Relaxed crystal structures

BiSbTeSe2 (R3m), relaxed in r2SCAN+D3:
{"group": "R3m", "cell": {"a": 4.171, "c": 29.808}, "sites": [["Bi", "3a", 0, 0, 0], ["Sb", "3a", 0, 0, 0.2085], ["Te", "3a", 0, 0, 0.8171], ["Se", "3a", 0, 0, 0.3853], ["Se", "3a", 0, 0, 0.6035]]}

Bi3SbTe3 (R3m), relaxed in r2SCAN+D3:
{"group": "R3m", "cell": {"a": 4.415, "c": 42.29}, "sites": [["Te", "3a", 0, 0, 0], ["Bi", "3a", 0, 0, 0.7135], ["Te", "3a", 0, 0, 0.421], ["Bi", "3a", 0, 0, 0.1489], ["Sb", "3a", 0, 0, 0.8526], ["Te", "3a", 0, 0, 0.578], ["Bi", "3a", 0, 0, 0.2848]]}

Cd3AlSbTe3 (R3m), relaxed in r2SCAN+D3:
{"group": "R3m", "cell": {"a": 4.512, "c": 44.938}, "sites": [["Sb", "3a", 0, 0, 0], ["Al", "3a", 0, 0, 0.6834], ["Te", "3a", 0, 0, 0.743], ["Cd", "3a", 0, 0, 0.4331], ["Te", "3a", 0, 0, 0.495], ["Cd", "3a", 0, 0, 0.1851], ["Te", "3a", 0, 0, 0.247], ["Cd", "3a", 0, 0, 0.9377]]}

CdTe (F-43m), relaxed in r2SCAN+D3:
{"group": "F-43m", "cell": {"a": 6.521}, "sites": [["Cd", "4a", 0, 0, 0], ["Te", "4c", 0.25, 0.25, 0.25]]}

Cd3GaSbTe3 (R3m), relaxed in r2SCAN+D3:
{"group": "R3m", "cell": {"a": 4.503, "c": 45.049}, "sites": [["Sb", "3a", 0, 0, 0], ["Ga", "3a", 0, 0, 0.6837], ["Te", "3a", 0, 0, 0.7435], ["Cd", "3a", 0, 0, 0.4334], ["Te", "3a", 0, 0, 0.4953], ["Cd", "3a", 0, 0, 0.1854], ["Te", "3a", 0, 0, 0.2472], ["Cd", "3a", 0, 0, 0.9378]]}

Cd4GaSbTe4 (R3m), relaxed in r2SCAN+D3:
{"group": "R3m", "cell": {"a": 4.523, "c": 56.379}, "sites": [["Sb", "3a", 0, 0, 0], ["Ga", "3a", 0, 0, 0.3468], ["Te", "3a", 0, 0, 0.3947], ["Cd", "3a", 0, 0, 0.7462], ["Te", "3a", 0, 0, 0.7958], ["Cd", "3a", 0, 0, 0.1474], ["Te", "3a", 0, 0, 0.197], ["Cd", "3a", 0, 0, 0.5486], ["Te", "3a", 0, 0, 0.5982], ["Cd", "3a", 0, 0, 0.9502]]}
